Relaxed surfaces of Ta3B2 (P4/mbm)

Miller indices refer to the conventional cell with roughly a = 6.2 Å, c = 3.3 Å. A slab's termination, or an adsorbate's site, needn't be the most stable one. Unless it was free, the lattice is the bulk crystal's, which may come from another functional.

A (201) slab with N added as an adsorbate (B16NTa24), relaxed in r2SCAN with the first 20 atoms held:
41
Lattice="6.1831 0 0 0 9.024 0 0 0 22.6324" pbc="T T F"
B 3.795 2.853 6.348
B 5.48 7.365 6.348
Ta 4.305 0.42 6.488
Ta 4.97 4.932 6.488
Ta 6.159 2.414 6.622
Ta 3.116 6.926 6.622
B 2.442 1.928 7.067
Ta 2.062 4.325 7.072
B 0.65 6.44 7.067
Ta 1.029 8.837 7.072
B 5.518 0.749 8.465
B 3.757 5.261 8.465
Ta 4.188 2.822 8.682
Ta 5.087 7.334 8.682
Ta 3.095 0.263 8.91
Ta 6.18 4.775 8.91
Ta 1.105 2.228 9.244
Ta 1.987 6.74 9.244
B 2.429 4.329 9.419
B 0.662 8.841 9.419
B 5.523 3.126 10.705
B 3.749 7.642 10.745
Ta 5.082 0.718 10.897
Ta 4.193 5.238 10.885
Ta 3.093 2.683 11.21
Ta 6.18 7.191 11.216
Ta 1.101 4.642 11.448
Ta 1.989 0.117 11.455
B 0.668 2.22 11.671
B 2.418 6.706 11.682
B 5.539 5.454 12.944
B 3.727 1.068 13.005
Ta 5.155 3.161 13.049
Ta 4.151 7.654 13.191
Ta 3.08 5.038 13.523
Ta 0.051 0.589 13.574
B 2.383 0.157 13.742
Ta 1.901 2.56 13.656
Ta 1.077 6.996 13.707
B 0.717 4.639 13.776
N 5.665 7.972 14.515

A (201) slab with N added as an adsorbate (B16NTa24), relaxed in r2SCAN with the first 20 atoms held:
41
Lattice="6.1831 0 0 0 9.024 0 0 0 22.6324" pbc="T T F"
B 3.795 2.853 6.348
B 5.48 7.365 6.348
Ta 4.305 0.42 6.488
Ta 4.97 4.932 6.488
Ta 6.159 2.414 6.622
Ta 3.116 6.926 6.622
B 2.442 1.928 7.067
Ta 2.062 4.325 7.072
B 0.65 6.44 7.067
Ta 1.029 8.837 7.072
B 5.518 0.749 8.465
B 3.757 5.261 8.465
Ta 4.188 2.822 8.682
Ta 5.087 7.334 8.682
Ta 3.095 0.263 8.91
Ta 6.18 4.775 8.91
Ta 1.105 2.228 9.244
Ta 1.987 6.74 9.244
B 2.429 4.329 9.419
B 0.662 8.841 9.419
B 5.516 3.132 10.714
B 3.752 7.633 10.706
Ta 5.07 0.715 10.866
Ta 4.192 5.227 10.878
Ta 3.082 2.681 11.223
Ta 0.007 7.189 11.226
Ta 2 0.114 11.455
Ta 1.103 4.633 11.454
B 0.658 2.196 11.668
B 2.43 6.701 11.677
B 3.78 1.044 13.032
Ta 4.163 7.584 13.046
Ta 5.153 3.144 13.064
B 5.548 5.532 13.087
Ta 6.17 0.522 13.487
Ta 3.072 5.041 13.507
Ta 1.867 2.499 13.671
Ta 1.213 7.031 13.679
B 0.736 4.616 13.786
B 2.555 0.098 13.894
N 1.471 0.299 14.785
